Relaxed crystal structures

Ti2CoCu (P3m1), relaxed in r2SCAN:
{"group": "P3m1", "cell": {"a": 4.28, "c": 10.496}, "sites": [["Cu", "1a", 0, 0, 0], ["Ti", "1b", "1/3", "2/3", 0.0842], ["Cu", "1c", "2/3", "1/3", 0.1651], ["Ti", "1a", 0, 0, 0.2529], ["Co", "1b", "1/3", "2/3", 0.3355], ["Ti", "1c", "2/3", "1/3", 0.4165], ["Cu", "1a", 0, 0, 0.5025], ["Ti", "1b", "1/3", "2/3", 0.5875], ["Co", "1c", "2/3", "1/3", 0.6655], ["Ti", "1a", 0, 0, 0.7509], ["Co", "1b", "1/3", "2/3", 0.8342], ["Ti", "1c", "2/3", "1/3", 0.9112]]}

Ti3CoOsCu (P3m1), relaxed in r2SCAN:
{"group": "P3m1", "cell": {"a": 4.307, "c": 5.285}, "sites": [["Cu", "1a", 0, 0, 0], ["Ti", "1b", "1/3", "2/3", 0.1597], ["Os", "1c", "2/3", "1/3", 0.3251], ["Ti", "1a", 0, 0, 0.5002], ["Co", "1b", "1/3", "2/3", 0.6603], ["Ti", "1c", "2/3", "1/3", 0.8212]]}

HfCoCuAl (P3m1), relaxed in r2SCAN:
{"group": "P3m1", "cell": {"a": 4.315, "c": 10.587}, "sites": [["Cu", "1a", 0, 0, 0], ["Hf", "1b", "1/3", "2/3", 0.0879], ["Cu", "1c", "2/3", "1/3", 0.1757], ["Al", "1a", 0, 0, 0.2607], ["Cu", "1b", "1/3", "2/3", 0.3452], ["Hf", "1c", "2/3", "1/3", 0.4306], ["Co", "1a", 0, 0, 0.505], ["Al", "1b", "1/3", "2/3", 0.5953], ["Co", "1c", "2/3", "1/3", 0.6718], ["Hf", "1a", 0, 0, 0.752], ["Co", "1b", "1/3", "2/3", 0.8425], ["Al", "1c", "2/3", "1/3", 0.9148]]}

Hf3Co4Cu2Al3 (P3m1), relaxed in r2SCAN:
{"group": "P3m1", "cell": {"a": 4.309, "c": 10.532}, "sites": [["Cu", "1a", 0, 0, 0], ["Hf", "1b", "1/3", "2/3", 0.0844], ["Co", "1c", "2/3", "1/3", 0.1671], ["Al", "1a", 0, 0, 0.2539], ["Cu", "1b", "1/3", "2/3", 0.3361], ["Hf", "1c", "2/3", "1/3", 0.4235], ["Co", "1a", 0, 0, 0.5013], ["Al", "1b", "1/3", "2/3", 0.5893], ["Co", "1c", "2/3", "1/3", 0.6685], ["Hf", "1a", 0, 0, 0.7479], ["Co", "1b", "1/3", "2/3", 0.8352], ["Al", "1c", "2/3", "1/3", 0.9133]]}

Hf3Co4Cu2Al3 (P-3m1), relaxed in r2SCAN:
{"group": "P-3m1", "cell": {"a": 4.312, "c": 10.487}, "sites": [["Hf", "1a", 0, 0, 0], ["Hf", "2d", "1/3", "2/3", 0.3269], ["Co", "2c", 0, 0, 0.2531], ["Co", "2d", "1/3", "2/3", 0.0844], ["Cu", "2d", "1/3", "2/3", 0.5884], ["Al", "1b", 0, 0, 0.5], ["Al", "2d", "1/3", "2/3", 0.8398]]}

HfCoCuGa (P3m1), relaxed in r2SCAN:
{"group": "P3m1", "cell": {"a": 4.303, "c": 10.562}, "sites": [["Cu", "1a", 0, 0, 0], ["Hf", "1b", "1/3", "2/3", 0.0879], ["Cu", "1c", "2/3", "1/3", 0.1754], ["Ga", "1a", 0, 0, 0.2604], ["Cu", "1b", "1/3", "2/3", 0.3446], ["Hf", "1c", "2/3", "1/3", 0.4301], ["Co", "1a", 0, 0, 0.505], ["Ga", "1b", "1/3", "2/3", 0.5953], ["Co", "1c", "2/3", "1/3", 0.6709], ["Hf", "1a", 0, 0, 0.7516], ["Co", "1b", "1/3", "2/3", 0.8423], ["Ga", "1c", "2/3", "1/3", 0.9146]]}

Hf3Co2CuSn3 (P3m1), relaxed in r2SCAN:
{"group": "P3m1", "cell": {"a": 4.323, "c": 10.566}, "sites": [["Cu", "1a", 0, 0, 0], ["Hf", "1b", "1/3", "2/3", 0.0932], ["Sn", "1a", 0, 0, 0.2562], ["Co", "1b", "1/3", "2/3", 0.328], ["Hf", "1c", "2/3", "1/3", 0.4142], ["Sn", "1b", "1/3", "2/3", 0.5767], ["Co", "1c", "2/3", "1/3", 0.6666], ["Hf", "1a", 0, 0, 0.7374], ["Sn", "1c", "2/3", "1/3", 0.9127]]}

Hf2CoCuGa2 (P3m1), relaxed in r2SCAN:
{"group": "P3m1", "cell": {"a": 4.163, "c": 6.323}, "sites": [["Hf", "1a", 0, 0, 0], ["Hf", "1a", 0, 0, 0.4771], ["Co", "1b", "1/3", "2/3", 0.2145], ["Cu", "1b", "1/3", "2/3", 0.7661], ["Ga", "1c", "2/3", "1/3", 0.2514], ["Ga", "1c", "2/3", "1/3", 0.7154]]}
